Relaxed structures from a DFT study of the Frank partial of interstitial type in ZnS (F-43m)

They can include metastable forms and reference structures, such as a clean host or a free molecule. Learned potentials proposed many of the starting structures, and made any amorphous part.

A clean dipole's atoms and cell (156 S and 156 Zn atoms), relaxed in r2SCAN:
312
Lattice="19.8244 -20.1545 -0.1678 20.0047 20.1545 -0.1677 0 0 7.6228" pbc="T T T"
S 20.814 -15.851 -0.151
S 23.078 -12.833 -0.155
Zn 25.357 -12.316 -0.16
Zn 18.664 -11.975 -0.158
S 25.353 -9.982 -0.184
Zn 27.633 -9.485 -0.217
Zn 20.915 -8.931 -0.173
S 27.595 -7.125 -0.204
Zn 29.861 -6.614 -0.204
Zn 23.209 -5.934 -0.184
S 23.266 -3.581 -0.172
Zn 25.527 -2.903 -0.169
Zn 21.102 0.361 -0.158
S 21.146 2.709 -0.157
S 27.871 2.761 -0.203
Zn 23.381 3.471 -0.171
S 23.406 5.824 -0.191
Zn 18.917 6.594 -0.158
S 18.93 18.189 -0.159
Zn 20.722 -18.165 -0.13
Zn 23.027 -15.139 -0.136
S 29.84 -4.247 -0.149
S 25.564 -0.506 -0.107
S 14.388 2.864 -0.119
Zn 16.637 3.558 -0.139
S 16.672 5.906 -0.133
S 9.988 6.484 -0.065
Zn 12.25 7.028 -0.097
S 12.216 9.381 -0.082
Zn 3.056 -1.146 0.025
Zn 27.784 0.284 -0.038
Zn 10.018 4.106 -0.042
S 5.213 -1.909 0.06
S 3.028 1.155 0.108
S 7.691 3.852 0.074
Zn 7.354 1.595 0.335
Zn 31.306 1.66 0.534
S 9.141 0.152 0.862
Zn 8.759 -3.634 1.544
S 35.555 -1.912 1.549
Zn 33.413 -1.109 1.487
S 33.379 1.171 1.537
S 33.222 -4.784 1.594
Zn 35.477 -4.218 1.568
Zn 37.622 2.006 1.585
S 31.047 3.725 1.568
Zn 33.132 4.827 1.567
Zn 28.768 7.202 1.627
S 28.872 9.551 1.627
Zn 26.649 13.103 1.629
S 17.571 -15.834 1.748
S 26.435 -13.162 1.746
S 13.156 -13.012 1.749
S 19.77 -12.739 1.747
Zn 15.311 -12.068 1.745
Zn 21.996 -12.039 1.749
S 28.699 -10.394 1.683
S 15.35 -9.73 1.736
S 22.021 -9.716 1.733
Zn 24.285 -9.116 1.722
Zn 17.553 -8.907 1.734
S 30.928 -7.528 1.687
S 11.048 -7.088 1.724
S 24.303 -6.769 1.719
S 17.598 -6.568 1.722
Zn 26.569 -6.17 1.704
Zn 13.129 -5.925 1.716
Zn 19.832 -5.825 1.724
S 26.606 -3.786 1.73
S 13.174 -3.534 1.68
S 19.892 -3.484 1.725
Zn 22.145 -2.78 1.732
Zn 15.394 -2.683 1.707
S 15.515 -0.325 1.705
Zn 17.743 0.419 1.734
S 24.511 2.687 1.736
Zn 26.719 3.539 1.702
S 20.045 5.824 1.745
S 26.736 5.942 1.675
Zn 22.273 6.584 1.717
S 22.295 8.925 1.71
Zn 17.826 9.71 1.747
Zn 24.491 9.768 1.672
S 17.825 12.034 1.742
S 24.512 12.111 1.675
Zn 20.042 12.757 1.715
S 20.009 15.076 1.72
Zn 22.192 15.864 1.701
Zn 19.939 19.005 1.747
S 19.747 -18.989 1.784
Zn 19.754 -15.055 1.756
Zn 10.945 -9.441 1.751
S 6.664 -4.728 1.82
Zn 28.878 -3.172 1.77
S 22.215 -0.428 1.754
Zn 24.446 0.321 1.782
Zn 11.197 0.706 1.751
S 17.765 2.767 1.763
S 11.05 3.119 1.849
Zn 20.012 3.482 1.75
Zn 13.308 3.756 1.796
S 13.313 6.12 1.804
Zn 15.573 6.729 1.776
Zn 8.915 7.399 1.847
S 15.577 9.066 1.778
Zn 11.144 10.274 1.831
Zn 13.397 13.058 1.782
S 2.078 -1.974 1.933
S 28.945 -0.723 1.864
S 4.28 4.237 1.94
S 8.429 -1.405 2.022
Zn 6.164 -1.103 1.971
Zn 4.026 1.958 2.018
Zn 6.586 4.666 1.978
S 6.144 1.151 2.213
S 32.297 -1.679 3.422
Zn 36.6 -1.128 3.45
Zn 34.429 1.961 3.427
S 9.997 -4.098 3.506
Zn 32.154 -3.961 3.511
Zn 30.631 -0.007 3.504
S 36.589 1.179 3.458
Zn 29.829 4.131 3.503
S 34.317 4.249 3.469
S 29.922 6.54 3.501
Zn 31.989 7.722 3.491
Zn 27.726 10.181 3.532
Zn 16.474 -15.07 3.647
S 16.461 -12.757 3.65
S 25.354 -9.981 3.627
S 18.683 -9.651 3.64
Zn 27.634 -9.483 3.591
Zn 14.208 -9.024 3.641
Zn 20.915 -8.932 3.637
S 27.597 -7.122 3.603
S 14.265 -6.661 3.623
S 20.953 -6.599 3.629
Zn 29.863 -6.607 3.597
Zn 9.904 -6.457 3.63
Zn 23.208 -5.936 3.625
Zn 16.469 -5.813 3.627
S 29.842 -4.238 3.645
S 23.263 -3.583 3.634
S 16.522 -3.463 3.615
Zn 25.524 -2.909 3.637
Zn 12.046 -2.759 3.581
Zn 18.765 -2.71 3.631
S 18.859 -0.365 3.642
S 12.215 -0.312 3.585
Zn 14.411 0.482 3.607
S 27.865 2.743 3.61
Zn 23.38 3.472 3.642
S 23.403 5.825 3.622
Zn 25.598 6.688 3.582
S 18.936 8.928 3.65
S 25.634 9.057 3.576
Zn 21.16 9.666 3.619
S 21.156 11.994 3.618
Zn 16.732 12.826 3.648
Zn 23.35 12.79 3.586
S 16.727 15.138 3.637
S 23.299 15.106 3.601
Zn 18.929 15.873 3.625
S 18.919 18.194 3.644
Zn 20.732 -18.163 3.694
S 20.818 -15.85 3.665
Zn 23.03 -15.137 3.677
S 23.079 -12.832 3.656
Zn 25.358 -12.315 3.65
Zn 18.662 -11.976 3.651
S 12.088 -10.082 3.652
S 7.819 -7.632 3.702
Zn 5.448 -4.189 3.741
S 25.571 -0.514 3.682
Zn 27.793 0.263 3.723
Zn 21.1 0.361 3.66
S 21.145 2.709 3.656
S 14.388 2.864 3.692
Zn 16.637 3.558 3.672
S 16.672 5.906 3.678
S 9.987 6.483 3.747
Zn 18.917 6.594 3.653
Zn 12.249 7.027 3.715
S 12.216 9.38 3.731
Zn 14.49 9.901 3.687
S 14.479 12.226 3.682
Zn 3.06 -1.147 3.84
Zn 10.018 4.105 3.77
S 5.216 -1.911 3.874
S 3.035 1.155 3.925
S 7.691 3.851 3.885
Zn 7.354 1.594 4.145
S 9.142 0.15 4.67
Zn 31.275 1.624 5.108
Zn 33.484 -1.094 5.312
S 33.237 -4.796 5.402
Zn 35.49 -4.226 5.381
Zn 8.759 -3.633 5.357
S 35.603 -1.924 5.367
S 33.553 1.192 5.38
Zn 37.578 1.995 5.373
S 31.066 3.865 5.43
Zn 33.19 4.853 5.395
Zn 28.78 7.185 5.401
S 28.876 9.54 5.426
Zn 26.648 13.104 5.445
S 28.698 -10.391 5.494
S 15.355 -9.721 5.548
S 22.009 -9.728 5.544
Zn 24.273 -9.137 5.534
Zn 17.559 -8.902 5.545
S 30.925 -7.521 5.497
S 11.048 -7.09 5.533
S 24.276 -6.795 5.53
S 17.601 -6.564 5.533
Zn 26.539 -6.219 5.515
Zn 13.129 -5.926 5.526
Zn 19.837 -5.822 5.536
S 26.54 -3.854 5.541
S 13.173 -3.535 5.491
S 19.898 -3.482 5.536
Zn 22.153 -2.778 5.544
Zn 15.393 -2.683 5.518
S 15.513 -0.325 5.517
Zn 17.741 0.419 5.546
S 24.514 2.685 5.546
Zn 26.72 3.538 5.51
S 26.74 5.94 5.483
Zn 22.272 6.584 5.53
S 22.294 8.926 5.522
Zn 24.49 9.768 5.485
S 24.512 12.111 5.488
Zn 20.041 12.758 5.525
S 20.006 15.077 5.529
Zn 22.189 15.865 5.512
S 19.719 -18.986 5.586
S 17.555 -15.841 5.554
Zn 19.74 -15.062 5.566
S 26.436 -13.16 5.557
S 13.17 -12.992 5.566
S 19.762 -12.746 5.558
Zn 15.322 -12.055 5.557
Zn 21.988 -12.049 5.56
Zn 10.945 -9.443 5.556
S 6.664 -4.727 5.634
Zn 28.812 -3.32 5.582
S 22.23 -0.426 5.564
Zn 24.471 0.319 5.589
Zn 11.196 0.707 5.562
S 17.764 2.767 5.575
Zn 20.011 3.483 5.562
Zn 13.308 3.756 5.608
S 20.044 5.824 5.557
S 13.314 6.12 5.615
Zn 15.573 6.73 5.587
S 15.577 9.068 5.59
Zn 17.825 9.712 5.558
Zn 11.142 10.279 5.642
S 17.823 12.036 5.553
Zn 13.398 13.048 5.591
Zn 19.927 19.006 5.554
S 2.069 -1.972 5.742
S 28.669 -0.921 5.689
S 11.05 3.119 5.66
Zn 8.915 7.402 5.658
S 8.433 -1.404 5.837
Zn 6.168 -1.104 5.783
Zn 4.033 1.96 5.832
S 4.283 4.239 5.752
Zn 6.588 4.668 5.789
S 6.149 1.151 6.026
Zn 30.575 -0.145 6.777
S 32.273 -1.699 7.191
S 9.998 -4.101 7.318
Zn 32.148 -3.982 7.3
Zn 36.613 -1.137 7.282
S 36.642 1.169 7.306
Zn 34.504 1.942 7.313
S 34.335 4.236 7.304
Zn 29.792 4.263 7.333
S 29.901 6.614 7.329
Zn 31.996 7.742 7.303
Zn 27.735 10.168 7.338
S 14.266 -6.658 7.434
S 20.954 -6.598 7.443
Zn 9.905 -6.461 7.441
Zn 16.47 -5.812 7.438
S 16.523 -3.462 7.426
Zn 12.046 -2.76 7.393
Zn 18.766 -2.71 7.441
S 12.214 -0.312 7.397
Zn 14.41 0.482 7.419
Zn 25.603 6.688 7.391
S 25.637 9.055 7.387
Zn 21.159 9.667 7.43
S 21.155 11.995 7.428
Zn 23.349 12.79 7.397
S 23.297 15.107 7.411
Zn 18.932 15.869 7.44
Zn 16.484 -15.069 7.466
S 16.463 -12.757 7.463
S 12.086 -10.069 7.465
S 18.683 -9.65 7.452
Zn 14.209 -9.019 7.453
S 7.822 -7.641 7.512
S 18.86 -0.365 7.452
S 18.935 8.928 7.461
Zn 14.49 9.902 7.5
S 14.478 12.227 7.497
Zn 16.732 12.825 7.462
S 16.729 15.137 7.457
Zn 5.446 -4.188 7.552

The stacking fault alone (7 S and 7 Zn atoms), relaxed in r2SCAN:
14
Lattice="3.3008 0 1.9057 0 21.8018 0 0 0 3.8114" pbc="T T T"
Zn 1.925 8.177 1.906
S 1.925 10.511 1.906
Zn 1.925 17.518 1.906
S 1.925 19.856 1.906
S 3.026 1.166 3.811
Zn 0.825 1.948 3.811
S 0.825 4.287 3.811
Zn 3.025 5.065 3.811
S 3.025 7.399 3.811
Zn 0.825 11.289 3.811
S 0.825 13.624 3.811
Zn 3.025 14.402 3.811
S 3.025 16.736 3.811
Zn 3.026 20.635 3.811

A clean dipole's atoms and cell (156 S and 156 Zn atoms), relaxed in r2SCAN:
312
Lattice="19.8255 -20.1539 0.1724 20.0068 20.1539 0.1687 0 0 7.6228" pbc="T T T"
S 8.098 -7.641 0.117
Zn 5.722 -4.188 0.076
S 14.665 2.863 0.125
Zn 16.914 3.558 0.145
Zn 14.767 9.901 0.129
S 14.755 12.226 0.131
Zn 16.761 -15.069 0.165
S 16.74 -12.757 0.167
Zn 12.267 -12.413 0.16
Zn 18.94 -11.975 0.166
S 12.363 -10.069 0.165
S 18.96 -9.65 0.178
Zn 14.486 -9.019 0.176
S 14.542 -6.658 0.195
S 21.231 -6.598 0.188
Zn 10.181 -6.461 0.189
Zn 16.746 -5.812 0.192
S 16.799 -3.462 0.204
Zn 12.322 -2.76 0.237
Zn 19.043 -2.71 0.189
S 19.137 -0.365 0.178
S 12.491 -0.313 0.232
Zn 14.686 0.481 0.21
Zn 19.194 6.593 0.164
Zn 25.881 6.687 0.239
S 19.213 8.928 0.168
S 25.915 9.055 0.243
Zn 21.436 9.666 0.199
S 21.432 11.995 0.201
Zn 17.009 12.824 0.166
Zn 23.627 12.789 0.233
S 17.006 15.136 0.172
S 23.575 15.106 0.218
Zn 19.21 15.868 0.189
S 19.208 18.188 0.164
S 10.274 -4.101 0.311
Zn 32.426 -3.982 0.332
S 36.921 1.169 0.327
Zn 34.782 1.941 0.319
S 34.614 4.235 0.327
Zn 30.07 4.262 0.298
S 30.18 6.613 0.301
Zn 28.013 10.167 0.292
S 32.551 -1.699 0.441
Zn 36.892 -1.137 0.351
Zn 30.853 -0.145 0.854
S 6.425 1.15 1.602
S 8.709 -1.405 1.792
Zn 6.444 -1.105 1.845
Zn 4.309 1.96 1.795
Zn 6.865 4.668 1.838
S 2.345 -1.973 1.886
S 28.947 -0.921 1.942
S 4.559 4.239 1.875
S 19.995 -18.986 2.045
S 6.94 -4.728 1.995
Zn 29.09 -3.32 2.049
Zn 24.748 0.318 2.041
S 11.326 3.119 1.968
Zn 13.585 3.755 2.021
S 13.591 6.119 2.013
Zn 15.85 6.729 2.042
Zn 9.192 7.401 1.969
S 15.854 9.067 2.038
Zn 11.419 10.279 1.986
Zn 13.675 13.047 2.036
S 17.832 -15.841 2.077
Zn 20.017 -15.062 2.065
S 26.714 -13.16 2.074
S 13.447 -12.992 2.064
S 20.039 -12.746 2.072
Zn 15.599 -12.055 2.073
Zn 22.265 -12.049 2.071
S 28.976 -10.391 2.138
S 15.632 -9.721 2.082
S 22.286 -9.728 2.087
Zn 11.221 -9.443 2.074
Zn 24.55 -9.137 2.097
Zn 17.835 -8.903 2.085
S 31.203 -7.521 2.135
S 11.324 -7.09 2.096
S 24.553 -6.795 2.101
S 17.878 -6.565 2.097
Zn 26.816 -6.219 2.117
Zn 13.406 -5.927 2.103
Zn 20.114 -5.822 2.095
S 26.817 -3.854 2.09
S 13.45 -3.535 2.138
S 20.175 -3.482 2.094
Zn 22.43 -2.778 2.087
Zn 15.67 -2.684 2.112
S 22.508 -0.426 2.066
S 15.79 -0.326 2.112
Zn 18.018 0.419 2.083
Zn 11.473 0.706 2.067
S 24.792 2.684 2.084
S 18.041 2.766 2.054
Zn 20.288 3.482 2.068
Zn 26.997 3.538 2.12
S 20.321 5.824 2.072
S 27.018 5.939 2.147
Zn 22.549 6.584 2.1
S 22.572 8.925 2.107
Zn 18.102 9.711 2.071
Zn 24.768 9.768 2.145
S 18.1 12.035 2.076
S 24.79 12.11 2.142
Zn 20.318 12.757 2.104
S 20.284 15.076 2.1
Zn 15.943 15.928 2.079
Zn 22.467 15.864 2.118
Zn 20.205 19.005 2.075
S 33.515 -4.796 2.23
S 31.345 3.864 2.201
Zn 33.469 4.852 2.237
Zn 29.058 7.184 2.229
S 29.154 9.539 2.205
Zn 26.926 13.103 2.185
Zn 9.035 -3.634 2.272
S 35.881 -1.924 2.265
Zn 33.762 -1.094 2.32
S 33.832 1.191 2.252
Zn 37.857 1.995 2.259
Zn 31.554 1.624 2.524
S 9.418 0.149 2.959
Zn 7.63 1.593 3.483
S 3.311 1.154 3.702
S 7.967 3.851 3.742
S 5.492 -1.911 3.754
Zn 3.336 -1.147 3.788
Zn 21.009 -18.163 3.937
S 8.095 -7.632 3.926
Zn 5.724 -4.19 3.888
S 25.849 -0.515 3.949
Zn 28.071 0.263 3.908
S 14.665 2.864 3.937
Zn 10.294 4.105 3.858
S 10.264 6.483 3.881
Zn 12.526 7.027 3.913
S 12.493 9.379 3.897
Zn 14.767 9.9 3.941
S 14.756 12.225 3.946
S 21.095 -15.85 3.967
Zn 16.751 -15.07 3.984
Zn 23.307 -15.137 3.955
S 16.737 -12.757 3.98
S 23.356 -12.832 3.975
Zn 12.261 -12.433 3.971
Zn 25.635 -12.315 3.981
Zn 18.938 -11.976 3.98
S 12.364 -10.082 3.977
S 25.631 -9.981 4.005
S 18.96 -9.651 3.991
Zn 27.912 -9.483 4.04
Zn 14.485 -9.024 3.989
Zn 21.192 -8.932 3.993
S 27.875 -7.122 4.028
S 14.542 -6.661 4.007
S 21.23 -6.599 4.001
Zn 30.141 -6.607 4.034
Zn 10.18 -6.457 3.999
Zn 23.485 -5.936 4.006
Zn 16.746 -5.813 4.003
S 30.12 -4.238 3.986
S 23.54 -3.583 3.996
S 16.799 -3.463 4.015
Zn 25.801 -2.91 3.994
Zn 12.322 -2.759 4.048
Zn 19.042 -2.711 3.999
S 19.136 -0.366 3.987
S 12.492 -0.313 4.043
Zn 21.377 0.361 3.97
Zn 14.688 0.482 4.022
S 21.422 2.708 3.974
S 28.143 2.743 4.021
Zn 23.657 3.471 3.988
Zn 16.914 3.558 3.957
S 23.681 5.824 4.008
S 16.949 5.905 3.95
Zn 19.195 6.593 3.976
Zn 25.876 6.687 4.048
S 19.213 8.927 3.979
Zn 21.437 9.666 4.011
S 21.434 11.994 4.011
Zn 17.009 12.825 3.98
Zn 23.628 12.789 4.044
S 17.004 15.137 3.991
S 23.576 15.105 4.028
Zn 19.206 15.872 4.003
S 19.196 18.193 3.984
S 10.273 -4.098 4.123
Zn 32.431 -3.962 4.121
Zn 30.909 -0.008 4.129
Zn 30.107 4.131 4.128
S 30.2 6.539 4.13
S 25.912 9.056 4.054
Zn 28.004 10.18 4.098
S 32.575 -1.679 4.21
Zn 36.878 -1.129 4.183
S 36.868 1.179 4.174
Zn 34.708 1.96 4.205
S 34.595 4.249 4.162
S 6.421 1.151 5.415
S 8.705 -1.405 5.606
Zn 4.302 1.957 5.61
Zn 6.862 4.666 5.65
S 2.354 -1.975 5.695
Zn 6.441 -1.104 5.657
S 4.556 4.237 5.687
S 20.024 -18.989 5.848
S 6.94 -4.728 5.809
S 29.222 -0.724 5.767
Zn 24.723 0.32 5.849
S 11.327 3.119 5.78
Zn 13.585 3.755 5.832
S 13.59 6.12 5.825
Zn 9.191 7.398 5.781
S 15.854 9.066 5.85
Zn 11.421 10.273 5.797
Zn 13.674 13.057 5.846
Zn 17.894 -18.148 5.879
S 17.848 -15.834 5.883
Zn 20.031 -15.055 5.875
S 26.713 -13.162 5.886
S 13.433 -13.012 5.88
S 20.047 -12.739 5.883
Zn 15.588 -12.068 5.886
Zn 22.273 -12.039 5.882
S 28.976 -10.394 5.949
S 15.627 -9.73 5.894
S 22.298 -9.716 5.898
Zn 11.221 -9.441 5.879
Zn 24.562 -9.116 5.909
Zn 17.83 -8.907 5.897
S 31.206 -7.528 5.944
S 11.324 -7.088 5.905
S 24.58 -6.769 5.912
S 17.875 -6.568 5.908
Zn 26.847 -6.17 5.927
Zn 13.406 -5.925 5.914
Zn 20.109 -5.825 5.906
S 26.883 -3.787 5.901
S 13.45 -3.534 5.949
S 20.17 -3.484 5.905
Zn 29.155 -3.173 5.861
Zn 22.423 -2.78 5.899
Zn 15.671 -2.683 5.923
S 22.492 -0.428 5.876
S 15.791 -0.325 5.924
Zn 18.02 0.419 5.896
Zn 11.474 0.706 5.878
S 24.788 2.686 5.893
S 18.042 2.766 5.866
Zn 20.289 3.482 5.879
Zn 26.996 3.539 5.928
S 20.322 5.823 5.884
Zn 22.55 6.583 5.913
Zn 15.85 6.728 5.853
S 22.573 8.925 5.92
Zn 18.103 9.71 5.882
S 18.102 12.033 5.887
Zn 20.319 12.756 5.914
S 20.287 15.075 5.909
Zn 15.93 15.936 5.892
Zn 22.47 15.862 5.928
Zn 20.216 19.004 5.882
S 33.5 -4.785 6.038
S 27.014 5.942 5.955
Zn 29.047 7.201 6.003
S 29.15 9.55 6.004
Zn 24.769 9.767 5.958
S 24.79 12.11 5.954
Zn 26.927 13.102 6
Zn 9.035 -3.634 6.085
S 35.834 -1.912 6.084
Zn 33.691 -1.109 6.145
S 33.658 1.171 6.095
S 31.325 3.724 6.063
Zn 33.41 4.827 6.064
S 9.417 0.152 6.766
Zn 31.584 1.659 7.096
Zn 7.63 1.595 7.293
S 3.304 1.155 7.52
S 5.489 -1.91 7.568
Zn 3.332 -1.147 7.603
S 7.968 3.852 7.553
S 25.842 -0.507 7.737
Zn 28.061 0.283 7.669
Zn 10.295 4.105 7.67
S 10.264 6.483 7.693
Zn 12.527 7.027 7.725
S 12.493 9.38 7.71
Zn 20.999 -18.165 7.761
S 21.091 -15.851 7.782
Zn 23.304 -15.139 7.767
S 23.355 -12.833 7.787
Zn 25.634 -12.316 7.792
S 25.63 -9.982 7.815
Zn 27.91 -9.485 7.848
Zn 21.192 -8.931 7.803
S 27.873 -7.125 7.836
Zn 30.139 -6.614 7.835
Zn 23.486 -5.934 7.815
S 30.118 -4.247 7.78
S 23.543 -3.581 7.803
Zn 25.805 -2.904 7.8
Zn 21.379 0.361 7.788
S 21.423 2.708 7.787
S 28.149 2.761 7.833
Zn 23.659 3.47 7.801
S 23.684 5.824 7.82
S 16.949 5.905 7.762
